Relaxed structures from a DFT study of the etch step (*Si)SiHCl2 → *SiH + SiCl2(g) (SiCl2 leaving) on Si(111), with one H on each top Si atom

They can include metastable forms, forms that only their symmetry keeps from distorting, and reference structures, such as a clean host or a free molecule. Many lattices were held, and may come from another functional. Learned potentials proposed many of the starting structures, and made any amorphous part.

A slab (2 Cl, 18 H and 55 Si atoms), relaxed in r2SCAN+rVV10 with the first 27 atoms held:
75
Lattice="11.531 0 0 -5.7655 9.9861 0 0 0 25" pbc="T T F"
H 1.922 1.11 6
H 5.765 1.11 6
H 9.609 1.11 6
H 0 4.438 6
H 3.844 4.438 6
H 7.687 4.438 6
H -1.922 7.767 6
H 1.922 7.767 6
H 5.766 7.767 6
Si 1.922 1.11 7.496
Si 5.765 1.11 7.496
Si 9.609 1.11 7.496
Si 0 4.438 7.496
Si 3.844 4.438 7.496
Si 7.687 4.438 7.496
Si -1.922 7.767 7.496
Si 1.922 7.767 7.496
Si 5.766 7.767 7.496
Si 0 0 8.28
Si 3.844 0 8.28
Si 7.687 0 8.28
Si -1.922 3.329 8.28
Si 1.922 3.329 8.28
Si 5.766 3.329 8.28
Si -3.844 6.657 8.28
Si 0 6.657 8.28
Si 3.844 6.657 8.28
Si 0 0 10.626
Si 3.844 0.003 10.626
Si -1.92 3.33 10.625
Si 1.923 3.332 10.63
Si 5.767 3.332 10.63
Si 0.007 6.658 10.627
Si 3.845 6.652 10.635
Si 7.682 6.659 10.628
Si 1.924 9.985 10.626
Si 0.001 2.218 11.409
Si 3.845 2.222 11.413
Si 7.69 2.218 11.407
Si 1.923 5.546 11.434
Si 5.767 5.546 11.434
Si -1.921 5.554 11.397
Si -3.842 8.879 11.411
Si 0.001 8.878 11.41
Si 3.846 8.874 11.412
Si -1.921 5.555 13.738
Si -0.001 2.219 13.756
Si 3.847 2.22 13.765
Si 7.695 2.218 13.752
Si 1.914 5.549 13.796
Si 5.775 5.549 13.797
Si -3.841 8.881 13.761
Si 0 8.879 13.758
Si 3.846 8.876 13.76
Si 1.921 1.113 14.524
Si 5.774 1.111 14.519
Si 9.612 1.107 14.519
Si -0.021 4.434 14.521
Si 7.711 4.433 14.52
Si -1.92 7.768 14.519
Si 1.922 7.779 14.531
Si 5.769 7.779 14.535
Si 3.845 4.437 14.554
H 1.915 1.109 16.019
H 5.786 1.107 16.015
H 9.61 1.112 16.014
H -0.088 4.418 16.01
H 7.776 4.411 16.01
H -1.915 7.76 16.014
H 1.916 7.81 16.024
H 5.772 7.812 16.027
Si 3.845 4.214 16.903
H 3.862 2.796 17.327
Cl 2.183 5.06 17.76
Cl 5.483 5.108 17.758

A slab (2 Cl, 18 H and 55 Si atoms), relaxed in r2SCAN+rVV10 with the first 27 atoms held:
75
Lattice="11.531 0 0 -5.7655 9.9861 0 0 0 25" pbc="T T F"
H 1.922 1.11 6
H 5.765 1.11 6
H 9.609 1.11 6
H 0 4.438 6
H 3.844 4.438 6
H 7.687 4.438 6
H -1.922 7.767 6
H 1.922 7.767 6
H 5.766 7.767 6
Si 1.922 1.11 7.496
Si 5.765 1.11 7.496
Si 9.609 1.11 7.496
Si 0 4.438 7.496
Si 3.844 4.438 7.496
Si 7.687 4.438 7.496
Si -1.922 7.767 7.496
Si 1.922 7.767 7.496
Si 5.766 7.767 7.496
Si 0 0 8.28
Si 3.844 0 8.28
Si 7.687 0 8.28
Si -1.922 3.329 8.28
Si 1.922 3.329 8.28
Si 5.766 3.329 8.28
Si -3.844 6.657 8.28
Si 0 6.657 8.28
Si 3.844 6.657 8.28
Si -1.92 3.329 10.628
Si 1.919 3.333 10.63
Si 5.77 3.333 10.629
Si 0.003 6.656 10.627
Si 3.845 6.656 10.637
Si 7.686 6.656 10.629
Si -1.922 9.984 10.615
Si 1.927 9.985 10.629
Si 5.762 9.985 10.629
Si 0.001 2.218 11.415
Si 3.845 2.216 11.389
Si 7.69 2.218 11.414
Si -1.92 5.549 11.413
Si 1.922 5.549 11.433
Si 5.768 5.549 11.435
Si -3.841 8.878 11.401
Si -0.001 8.879 11.398
Si 3.845 8.873 11.433
Si 3.845 2.186 13.73
Si -3.838 8.878 13.743
Si -0.005 8.878 13.739
Si 0 2.217 13.765
Si 7.692 2.217 13.762
Si -1.919 5.549 13.762
Si 1.905 5.559 13.797
Si 5.786 5.558 13.799
Si 3.845 8.873 13.793
Si 1.922 1.104 14.518
Si 5.771 1.104 14.515
Si 9.612 1.112 14.534
Si -0.011 4.43 14.541
Si 3.845 4.412 14.457
Si 7.705 4.429 14.541
Si -1.92 7.77 14.516
Si 1.903 7.787 14.543
Si 5.784 7.786 14.548
H 1.943 1.105 16.012
H 5.752 1.103 16.009
H 9.61 1.131 16.029
H 3.845 4.247 15.974
H -0.035 4.419 16.033
H 7.732 4.415 16.032
H -1.916 7.782 16.011
H 5.877 7.846 16.034
H 1.808 7.851 16.029
Si 3.844 5.882 17.163
Cl 5.504 5.052 18.143
Cl 2.238 5.007 18.193
